Relaxed structures: PbTiO3/LaAl0.5Ga0.5O3 on K0.5Ag0.5Ta0.75Sb0.25O3(001)

Each layer is strained to the substrate's lattice, and an alloy is one ordered cell. In a superlattice, the layers' middles were held while the interfaces relaxed.

Bulk LaAl0.5Ga0.5O3, strained in its (001) plane, started from a⁻a⁻c⁻ tilts (LaAl0.5Ga0.5O3), relaxed in r2SCAN:
{"group": "P-1", "cell": {"a": 5.445, "b": 5.446, "c": 5.448, "alpha": 93.05, "beta": 118.25, "gamma": 118.24}, "sites": [["Al", "1a", 0, 0, 0], ["Ga", "1g", 0, 0.5, 0.5], ["La", "2i", 0.4977, 0.7499, 0.2475], ["O", "2i", 0.0015, 0.2792, 0.7891], ["O", "2i", 0.0641, 0.246, 0.3104], ["O", "2i", 0.49, 0.2116, 0.212]]}

A superlattice of the two layers (6 Al, 5 Ga, 11 La, 72 O, 13 Pb and 13 Ti atoms), relaxed in r2SCAN:
120
Lattice="5.59 0 0 0 5.59 0 0.0173 0 46.0754" pbc="T T T"
O 4.202 1.402 0.219
O 4.227 4.215 0.241
O 0.306 0.026 1.852
O 2.513 2.806 1.912
La 5.577 2.779 1.865
La 2.792 5.549 1.863
O 4.147 1.41 3.516
O 4.184 4.148 3.514
Ga 5.58 0.003 3.749
Al 2.809 2.79 3.767
O 1.414 1.448 3.986
O 1.451 4.186 3.973
La 2.786 0.008 5.619
La 0.019 2.805 5.622
O 3.154 2.796 5.6
O 5.241 5.585 5.652
O 1.374 1.371 7.246
O 1.374 4.219 7.246
Al 0.006 0 7.496
Ga 2.801 2.795 7.496
O 4.229 1.371 7.746
O 4.228 4.219 7.746
O 0.367 0 9.342
La 2.816 0 9.371
O 2.444 2.795 9.399
La 5.585 2.795 9.37
O 4.172 1.424 10.995
O 4.172 4.166 10.995
Ga 0.009 0 11.244
Al 2.804 2.795 11.244
O 1.437 1.424 11.494
O 1.436 4.166 11.494
La 2.793 0 13.118
O 5.242 0 13.147
La 0.024 2.795 13.119
O 3.165 2.795 13.09
O 1.382 1.368 14.74
O 1.373 4.213 14.746
Al 0.005 0.001 14.986
Ga 2.813 2.795 14.988
O 4.233 1.371 15.233
O 4.223 4.229 15.238
O 0.357 0.01 16.823
La 2.816 0 16.878
La 0.013 2.792 16.858
O 2.476 2.787 16.883
O 4.18 1.431 18.518
O 4.21 4.128 18.516
Ga 5.585 0.003 18.712
Al 2.783 2.8 18.73
O 1.383 1.476 18.934
O 1.415 4.148 18.915
Pb 2.656 0.022 20.537
O 3.076 2.795 20.619
La 5.539 2.815 20.574
O 5.463 5.574 20.652
O 1.459 1.407 22.401
O 1.423 4.139 22.391
Ti 5.472 0.016 22.546
Ti 2.718 2.813 22.515
O 4.311 1.45 22.629
O 4.282 4.161 22.652
O 2.812 2.762 24.518
Pb 5.373 2.845 24.52
O 0.211 5.58 24.522
Pb 2.595 0.079 24.556
O 4.291 1.411 26.421
O 4.276 4.179 26.412
Ti 5.481 0.017 26.48
O 1.514 1.356 26.549
Ti 2.693 2.816 26.478
O 1.484 4.193 26.554
O 2.979 2.784 28.447
O 5.578 5.578 28.443
Pb 2.638 0.032 28.463
Pb 5.463 2.827 28.452
O 1.411 1.401 30.31
O 1.419 4.196 30.31
Ti 0.017 0 30.407
Ti 2.812 2.795 30.407
O 4.206 1.394 30.505
O 4.214 4.189 30.505
Pb 2.822 0.001 32.366
O 2.68 2.794 32.366
Pb 5.598 2.796 32.366
O 0.149 5.589 32.366
O 4.206 1.394 34.227
O 4.214 4.189 34.227
Ti 0.017 0 34.324
Ti 2.812 2.795 34.324
O 1.411 1.401 34.422
O 1.419 4.196 34.422
O 5.475 0.001 36.283
Pb 0.027 2.794 36.283
O 2.944 2.796 36.283
Pb 2.803 5.589 36.283
O 1.399 1.478 38.155
Ti 2.817 2.684 38.233
O 1.437 4.273 38.162
O 4.212 1.456 38.325
O 4.206 4.247 38.323
Ti 5.595 5.475 38.26
O 0.136 0.102 40.216
Pb 0.015 2.541 40.21
O 2.706 2.89 40.217
Pb 2.772 5.35 40.212
O 4.236 1.475 42.104
O 4.195 4.264 42.1
Ti 2.81 2.659 42.157
Ti 5.584 5.451 42.236
O 1.406 1.472 42.268
O 1.436 4.27 42.269
Pb 5.572 2.573 44.119
O 2.971 2.877 44.131
Pb 2.767 5.377 44.131
O 5.48 0.077 44.171
O 1.395 1.428 45.996
O 1.448 4.242 45.999
Ti 2.766 2.751 46.053
Al 0.022 5.552 46.066
